Relaxed structures from a DFT study of interstitial Ar at the coherent twin boundary on (111) in Si (Fd-3m)

They can include metastable forms, forms that only their symmetry keeps from distorting, and reference structures, such as a clean host or a free molecule. Many lattices were held, and may come from another functional. Learned potentials proposed many of the starting structures, and made any amorphous part.

A periodic cell with the fault and a point defect at one site (1 Ar and 288 Si atoms), relaxed in r2SCAN:
289
Lattice="11.54 -6.6626 0 0 13.3252 0 0 0 37.7229" pbc="T T T"
Ar 1.922 1.11 1.544
Si 9.585 -3.314 2.347
Si 7.719 -0.001 2.34
Si 11.524 0.026 2.34
Si 5.796 3.349 2.347
Si 9.598 3.308 2.34
Si 3.857 6.689 2.34
Si 7.662 6.662 2.34
Si 1.92 9.961 2.347
Si 5.783 9.971 2.34
Si 3.995 -0.087 2.403
Si 1.921 3.506 2.403
Si 11.386 6.576 2.404
Si 9.626 -1.101 3.135
Si 7.692 2.207 3.135
Si 11.523 2.228 3.135
Si 5.755 5.562 3.135
Si 3.858 8.891 3.135
Si 7.689 8.869 3.135
Si 11.472 -4.403 3.187
Si 5.877 -1.173 3.18
Si 3.91 2.259 3.187
Si 9.504 5.49 3.18
Si 1.921 5.68 3.179
Si 1.921 12.139 3.187
Si 11.519 -4.429 5.525
Si 5.788 -1.121 5.525
Si 9.615 -1.107 5.494
Si 3.862 2.233 5.525
Si 7.692 2.22 5.494
Si 11.534 2.222 5.494
Si 9.593 5.542 5.525
Si 1.921 5.578 5.525
Si 5.766 5.556 5.494
Si 3.847 8.885 5.494
Si 7.689 8.883 5.494
Si 1.92 12.195 5.525
Si 3.854 -2.226 6.293
Si 7.706 -2.228 6.299
Si 11.537 -2.207 6.293
Si 1.921 1.112 6.268
Si 5.778 1.106 6.293
Si 9.614 1.112 6.281
Si 7.675 4.434 6.298
Si 11.527 4.436 6.293
Si 3.845 4.456 6.293
Si 1.92 7.793 6.298
Si 5.767 7.775 6.281
Si 9.603 7.769 6.293
Si 3.85 -2.221 8.642
Si 7.7 -2.224 8.647
Si 11.537 -2.211 8.642
Si 1.92 1.113 8.624
Si 5.773 1.109 8.642
Si 9.613 1.113 8.635
Si 7.68 4.438 8.646
Si 11.53 4.441 8.642
Si 3.843 4.451 8.642
Si 1.92 7.787 8.646
Si 5.767 7.776 8.635
Si 9.608 7.771 8.642
Si 11.537 -6.66 9.419
Si 5.772 -3.331 9.427
Si 9.62 -3.332 9.429
Si 3.843 0.003 9.418
Si 7.695 -0.001 9.427
Si 11.537 0.008 9.427
Si 1.92 3.334 9.418
Si 5.761 3.33 9.429
Si 9.608 3.331 9.427
Si 3.843 6.671 9.427
Si 7.685 6.662 9.427
Si 1.92 10.004 9.429
Si 11.537 -6.659 11.792
Si 5.769 -3.329 11.798
Si 9.616 -3.33 11.799
Si 3.843 0.004 11.791
Si 7.692 0.002 11.797
Si 11.537 0.006 11.798
Si 1.92 3.334 11.791
Si 5.764 3.333 11.799
Si 9.612 3.333 11.797
Si 3.843 6.668 11.797
Si 7.688 6.665 11.797
Si 1.92 10 11.799
Si 9.613 -5.551 12.581
Si 3.845 -2.216 12.58
Si 7.692 -2.219 12.582
Si 11.538 -2.217 12.581
Si 1.92 1.114 12.578
Si 5.766 1.112 12.58
Si 9.613 1.114 12.584
Si 3.841 4.446 12.58
Si 7.688 4.444 12.582
Si 11.535 4.446 12.58
Si 1.92 7.778 12.582
Si 5.767 7.776 12.584
Si 9.613 -5.549 14.931
Si 3.844 -2.216 14.931
Si 7.69 -2.217 14.932
Si 11.537 -2.216 14.931
Si 1.919 1.115 14.929
Si 5.766 1.114 14.931
Si 9.613 1.115 14.933
Si 3.842 4.446 14.931
Si 7.689 4.445 14.932
Si 11.536 4.447 14.931
Si 1.92 7.778 14.932
Si 5.766 7.777 14.933
Si 7.69 -4.438 15.713
Si 11.536 -4.438 15.711
Si 1.92 -1.106 15.711
Si 5.767 -1.107 15.713
Si 9.613 -1.107 15.713
Si 3.843 2.225 15.711
Si 7.689 2.224 15.713
Si 11.536 2.226 15.713
Si 1.92 5.557 15.713
Si 5.766 5.556 15.713
Si 9.612 5.556 15.713
Si 3.843 8.888 15.713
Si 7.69 -4.438 18.065
Si 11.536 -4.438 18.064
Si 1.919 -1.106 18.064
Si 5.766 -1.106 18.065
Si 9.613 -1.106 18.065
Si 3.842 2.225 18.064
Si 7.689 2.225 18.065
Si 11.536 2.225 18.065
Si 1.919 5.556 18.065
Si 5.766 5.556 18.065
Si 9.613 5.556 18.065
Si 3.843 8.888 18.065
Si 11.536 -6.658 18.846
Si 5.766 -3.327 18.846
Si 9.613 -3.327 18.847
Si 3.842 0.004 18.846
Si 7.689 0.004 18.846
Si 11.536 0.004 18.846
Si 1.919 3.335 18.846
Si 5.766 3.335 18.846
Si 9.612 3.336 18.846
Si 3.842 6.667 18.846
Si 7.689 6.666 18.846
Si 1.919 9.999 18.846
Si 11.537 -6.659 21.199
Si 5.766 -3.327 21.198
Si 9.613 -3.328 21.199
Si 3.843 0.004 21.199
Si 7.689 0.004 21.198
Si 11.537 0.003 21.198
Si 1.92 3.335 21.199
Si 5.766 3.335 21.199
Si 9.613 3.335 21.198
Si 3.843 6.666 21.198
Si 7.69 6.666 21.198
Si 1.92 9.998 21.199
Si 9.613 -5.549 21.981
Si 3.843 -2.217 21.981
Si 7.69 -2.217 21.98
Si 11.536 -2.217 21.981
Si 1.92 1.114 21.981
Si 5.766 1.114 21.981
Si 9.613 1.114 21.978
Si 3.843 4.445 21.981
Si 7.69 4.445 21.98
Si 11.536 4.445 21.981
Si 1.92 7.777 21.98
Si 5.766 7.777 21.978
Si 9.613 -5.549 24.333
Si 3.843 -2.218 24.333
Si 7.69 -2.218 24.332
Si 11.537 -2.218 24.333
Si 1.92 1.113 24.333
Si 5.767 1.114 24.333
Si 9.613 1.113 24.33
Si 3.844 4.445 24.333
Si 7.69 4.445 24.332
Si 11.537 4.445 24.333
Si 1.92 7.776 24.332
Si 5.767 7.776 24.329
Si 7.689 -4.439 25.112
Si 11.537 -4.439 25.115
Si 1.92 -1.108 25.115
Si 5.767 -1.107 25.113
Si 9.613 -1.106 25.112
Si 3.843 2.224 25.115
Si 7.691 2.224 25.112
Si 11.536 2.223 25.112
Si 1.92 5.555 25.114
Si 5.767 5.556 25.112
Si 9.613 5.555 25.114
Si 3.844 8.886 25.112
Si 7.688 -4.44 27.462
Si 11.537 -4.439 27.466
Si 1.921 -1.109 27.466
Si 5.767 -1.108 27.464
Si 9.612 -1.106 27.462
Si 3.845 2.224 27.466
Si 7.693 2.223 27.462
Si 11.536 2.22 27.462
Si 1.921 5.554 27.464
Si 5.769 5.557 27.462
Si 9.614 5.554 27.464
Si 3.845 8.883 27.462
Si 5.766 -3.329 28.249
Si 9.609 -3.327 28.243
Si 7.689 0.003 28.25
Si 11.537 0 28.249
Si 5.772 3.336 28.242
Si 9.616 3.333 28.25
Si 3.844 6.663 28.25
Si 7.692 6.666 28.25
Si 1.92 9.991 28.243
Si 11.536 -6.661 28.251
Si 3.845 0.001 28.251
Si 1.921 3.334 28.251
Si 9.604 -3.324 30.611
Si 3.846 0 30.623
Si 7.689 0.004 30.621
Si 11.536 -0.002 30.621
Si 1.92 3.334 30.623
Si 5.778 3.339 30.611
Si 9.617 3.333 30.621
Si 3.845 6.661 30.621
Si 7.693 6.667 30.621
Si 11.535 6.663 30.623
Si 1.921 9.983 30.611
Si 5.764 9.995 30.621
Si 7.686 -4.437 31.407
Si 11.525 -4.433 31.391
Si 5.769 -1.11 31.411
Si 9.609 -1.107 31.407
Si 3.857 2.23 31.39
Si 7.695 2.225 31.407
Si 11.538 2.217 31.407
Si 1.921 5.555 31.412
Si 5.772 5.556 31.407
Si 9.613 5.553 31.412
Si 3.844 8.879 31.407
Si 1.921 12.201 31.39
Si 11.516 -4.429 33.735
Si 3.865 2.234 33.735
Si 1.921 12.19 33.735
Si 7.684 -4.437 33.758
Si 5.77 -1.112 33.765
Si 9.607 -1.106 33.758
Si 7.697 2.225 33.758
Si 11.537 2.214 33.758
Si 1.92 5.556 33.765
Si 5.774 5.556 33.758
Si 9.611 5.551 33.765
Si 3.843 8.876 33.758
Si 1.921 1.111 34.414
Si 11.53 -2.213 34.538
Si 5.778 1.114 34.537
Si 3.852 4.45 34.538
Si 11.535 4.432 34.538
Si 9.603 7.776 34.538
Si 3.847 11.094 34.537
Si 7.692 -2.221 34.555
Si 9.614 1.111 34.553
Si 7.69 4.442 34.555
Si 1.921 7.775 34.555
Si 5.767 7.774 34.553
Si 1.921 1.111 36.724
Si 7.701 -2.226 36.915
Si 11.521 -2.189 36.891
Si 5.803 1.109 36.89
Si 9.614 1.111 36.913
Si 7.68 4.436 36.914
Si 11.517 4.412 36.891
Si 3.86 4.474 36.891
Si 1.92 7.785 36.914
Si 5.767 7.773 36.913
Si 9.578 7.771 36.891
Si 3.864 11.074 36.89
Si 3.915 -0.041 37.642
Si 1.921 3.413 37.643
Si 11.467 6.623 37.643
Si 9.623 -3.336 37.705
Si 7.707 -0.008 37.702
Si 11.536 0.019 37.702
Si 5.759 3.327 37.705
Si 9.598 3.322 37.702
Si 3.845 6.681 37.702
Si 7.675 6.655 37.702
Si 1.921 10.004 37.705
Si 5.783 9.985 37.702
